Relaxed surfaces of HgCdSbP3 (P41)

Miller indices refer to the conventional cell with roughly a = 5.6 Å, c = 20.2 Å. A slab's termination, or an adsorbate's site, needn't be the most stable one. Unless it was free, the lattice is the bulk crystal's, which may come from another functional.

A (001) slab (4 Cd, 4 Hg, 12 P and 4 Sb atoms), relaxed in r2SCAN with the first 12 atoms held:
24
Lattice="5.5595 0 0 0 5.5595 0 0 0 32.916" pbc="T T F"
Hg 4.873 4.878 12.252
P 1.192 1.02 12.705
P 2.764 0.099 13.921
Sb 0.082 2.858 14.017
P 1.883 4.051 15.227
Cd 3.471 2.013 15.601
Hg 0.681 4.873 17.315
P 4.54 1.192 17.767
P 5.461 2.764 18.984
Sb 2.702 0.082 19.079
P 1.509 1.883 20.289
Cd 3.546 3.471 20.664
P 1.061 4.191 7.425
Hg 5.219 0.719 7.825
Sb 2.774 5.426 8.832
P 0.189 2.914 8.965
P 4.024 3.73 10.157
Cd 2.106 2.037 10.562
Hg 0.708 0.677 22.38
P 4.424 4.489 22.821
P 2.834 5.489 23.952
Sb 5.404 2.601 24.23
Cd 2.293 3.334 25.216
P 3.747 1.265 25.507

A (100) slab (8 Cd, 8 Hg, 24 P and 8 Sb atoms), relaxed in r2SCAN with the first 20 atoms held:
48
Lattice="5.5595 0 0 0 20.249 0 0 0 26.8813" pbc="T T F"
Hg 0.681 0.824 11.347
Hg 4.873 16.011 11.342
P 4.367 6.339 11.681
P 1.02 11.401 11.853
P 1.883 18.986 12.17
P 4.051 13.923 12.544
Cd 3.546 4.173 12.75
Cd 2.089 9.235 12.674
P 0.099 12.618 13.425
Sb 0.082 17.776 13.363
P 5.461 2.493 13.457
Sb 5.477 7.651 13.519
Cd 2.013 14.298 14.132
Cd 3.471 19.36 14.207
P 1.509 3.799 14.337
P 3.676 8.861 14.712
P 4.54 1.276 15.028
P 1.192 16.463 15.2
Hg 0.686 5.886 15.539
Hg 4.878 10.949 15.534
Sb 5.093 7.28 7.711
P 0.101 2.605 7.842
Cd 3.957 4.66 7.911
P 1.627 3.862 8.846
P 3.548 8.66 9.051
P 4.701 1.336 9.357
P 0.666 17.05 9.414
Cd 4.536 18.983 9.393
Hg 0.806 6.047 9.994
Hg 4.562 10.68 10.319
P 2.418 17.72 10.452
Sb 2.797 2.506 10.57
Sb 2.756 12.887 10.628
P 2.809 7.589 10.799
P 2.75 17.713 16.082
Sb 2.803 2.762 16.253
Sb 2.763 12.63 16.311
P 3.142 7.595 16.43
Hg 0.998 0.556 16.563
Hg 4.753 16.172 16.887
P 4.893 6.926 17.468
Cd 1.023 8.859 17.488
P 0.858 11.46 17.525
P 2.011 18.784 17.83
P 3.933 13.987 18.035
P 5.459 12.729 19.04
Cd 1.602 14.785 18.97
Sb 0.467 17.405 19.17

A (001) slab (8 Cd, 8 Hg, 24 P and 8 Sb atoms), relaxed in r2SCAN with the first 28 atoms held:
48
Lattice="5.5595 0 0 0 11.119 0 0 0 34.629" pbc="T T F"
Hg 4.878 0.686 12.252
Hg 4.878 6.246 12.252
P 1.02 4.367 12.705
P 1.02 9.927 12.705
P 0.099 2.796 13.921
P 0.099 8.355 13.921
Sb 2.858 5.477 14.017
Sb 2.858 11.037 14.017
P 4.051 3.676 15.227
P 4.051 9.236 15.227
Cd 2.013 2.089 15.601
Cd 2.013 7.648 15.601
Hg 4.873 4.878 17.315
Hg 4.873 10.438 17.315
P 1.192 1.02 17.767
P 1.192 6.579 17.767
P 2.764 0.099 18.984
P 2.764 5.658 18.984
Sb 0.082 2.858 19.079
Sb 0.082 8.417 19.079
P 1.883 4.051 20.289
P 1.883 9.61 20.289
Cd 3.471 2.013 20.664
Cd 3.471 7.573 20.664
Hg 0.681 4.873 22.377
Hg 0.681 10.433 22.377
P 4.54 1.192 22.829
P 4.54 6.752 22.829
P 4.312 4.455 7.494
Hg 0.961 5.514 7.896
Sb 0.016 2.456 8.514
Sb 5.463 8.137 8.535
P 5.095 10.561 8.476
P 3.096 5.319 9.107
P 3.303 10.912 9.41
P 3.803 7.134 10.142
P 3.846 1.757 10.234
Cd 1.859 3.383 10.493
Cd 1.888 8.904 10.49
P 5.531 2.757 23.989
P 5.522 8.342 23.96
Sb 2.645 0.163 24.18
Sb 2.638 5.773 24.215
Cd 3.376 3.339 25.238
Cd 3.445 8.92 25.407
P 1.34 1.82 25.505
P 1.338 7.444 25.502
Hg 5.315 10.479 26.999

A (111) slab (12 Cd, 12 Hg, 36 P and 12 Sb atoms), relaxed in r2SCAN with the first 27 atoms held:
72
Lattice="7.8623 0 0 3.9312 20.6271 0 0 0 25.7595" pbc="T T F"
P 4.196 17.431 10.851
Sb 1.969 0.69 11.049
P 5.816 0.585 11.085
P 7.984 19.931 11.304
Cd 2.9 12.547 11.41
P 5.464 12.119 11.651
Hg 6.895 14.22 11.786
P 3.666 6.908 11.931
P 9.427 14.64 11.995
Sb 5.783 5.638 12.122
P 1.907 5.528 12.186
P 7.74 9.395 12.446
P 6.33 1.532 13.06
P 5.978 10.502 13.129
Sb 9.825 10.586 13.201
Cd 7.916 7.015 13.345
Cd 1.031 1.839 13.444
Cd 3.878 17.31 13.439
Hg 4.898 3.53 13.722
P 2.367 3.998 13.685
Hg 3.934 8.685 13.734
Hg 7.859 19.004 13.703
P 9.886 15.498 13.957
Sb 6.01 15.576 14.058
P 8.127 16.682 14.71
P 5.816 20.463 14.944
Sb 9.831 20.568 14.908
Sb 7.003 2.191 7.198
P 1.643 1.754 7.341
P 0.247 0.046 7.525
P 9.616 12.627 7.653
P 6.855 7.685 7.872
Hg 3.683 14.148 8.014
P 5.706 15.583 8.055
Sb 9.216 7.136 8.175
Cd 7.46 13.751 8.316
P 3.896 10.166 8.395
P 5.496 6.181 8.466
P 2.395 2.482 9.34
P 2.219 11.245 9.29
Sb 5.968 11.307 9.299
Cd 4.985 2.579 9.595
Cd 3.922 7.983 9.624
Hg 1.229 4.817 9.672
P 6.376 4.721 9.815
Hg 8.097 9.477 9.758
Hg 3.895 19.752 9.896
Sb 10.109 16.108 9.973
P 5.89 16.18 10.145
Cd 7.894 17.704 10.209
P 4.072 19.2 15.052
Cd 6.752 11.625 15.395
P 9.364 11.395 15.541
P 7.667 6.096 15.752
P 5.499 13.82 15.832
P 5.912 4.752 15.93
Sb 1.808 4.665 16.116
Cd 3.989 6.396 16.348
P 3.83 8.887 16.25
Hg 2.895 13.428 16.309
Cd 4.34 1.821 16.837
Hg 7.641 8.43 16.813
P 2.191 0.482 17.018
P 1.974 9.792 16.97
Hg 4.439 17.668 16.961
Cd 8.432 15.74 17.143
Hg 8.142 2.085 17.18
Sb 5.573 10.074 17.588
P 6.112 3.448 17.669
P 6.238 14.496 17.745
P 4.905 16.002 18.627
Sb 10.524 14.801 18.709

A (112) slab (12 Cd, 12 Hg, 36 P and 12 Sb atoms), relaxed in r2SCAN with the first 24 atoms held:
72
Lattice="7.8623 0 0 0 21.7219 0 0 0 24.1316" pbc="T T F"
Cd 3.878 14.828 10.855
P 2.024 12.953 11.042
Sb 1.852 2.153 11.15
P 5.838 2.034 11.193
P 7.597 3.437 11.187
Sb 6.01 13.012 11.155
P 2.399 19.667 11.344
Hg 7.859 16.448 11.415
Cd 6.832 9.079 11.676
P 1.533 8.615 11.838
Cd 4.962 19.901 11.776
P 0.265 13.984 11.994
P 3.809 5.793 12.136
Hg 2.964 10.658 12.343
Hg 0.967 21.516 12.349
P 6.298 0.261 12.396
Cd 3.984 3.291 12.598
P 5.495 11.034 12.623
P 4.053 16.363 12.884
P 5.816 17.664 12.896
Sb 1.969 17.773 12.879
P 2.047 6.761 13.005
Sb 5.894 6.83 13.091
Hg 0.003 4.865 13.277
Sb 2.167 14.082 7.161
P 2.933 4.849 7.323
P 6.388 21.222 7.498
Sb 5.275 4.227 7.621
P 1.588 3.264 7.656
P 5.649 9.697 7.98
P 7.828 7.211 8.278
P 4.125 15.157 8.346
Cd 0.009 15.478 8.278
P 5.872 13.87 8.383
Cd 0.851 21.476 8.377
Hg 5.316 1.58 8.503
Hg 3.93 17.65 8.535
Hg 7.404 11.237 8.618
P 2.502 1.608 8.742
Cd 3.528 10.569 8.916
P 1.729 12.351 8.981
Cd 0.014 4.836 9.066
Sb 5.927 19.444 9.146
P 0.055 17.848 9.234
P 1.849 19.079 9.239
Sb 2.033 8.116 9.404
P 6.167 8.084 9.387
Hg 4.182 6.264 9.509
Cd 7.852 13.164 14.518
P 5.842 11.558 14.702
P 1.983 0.624 14.761
P 3.73 2 14.818
Sb 5.766 0.565 14.9
Sb 2.148 11.38 14.931
P 6.172 18.283 15.014
Hg 3.918 14.958 15.102
Cd 0.095 2.188 15.434
Cd 2.739 7.583 15.421
P 5.4 7.242 15.523
Cd 0.848 18.905 15.454
Hg 4.226 19.72 15.605
P 7.748 4.648 15.811
P 4.221 12.526 15.782
P 1.663 16.4 15.835
Hg 7.326 8.756 15.897
P 0.054 15.187 16.077
Hg 3.73 4.118 16.22
P 2.195 20.861 16.366
P 1.627 9.598 16.609
P 5.9 5.424 16.678
Sb 5.8 16.436 16.669
Sb 1.652 5.58 17.292
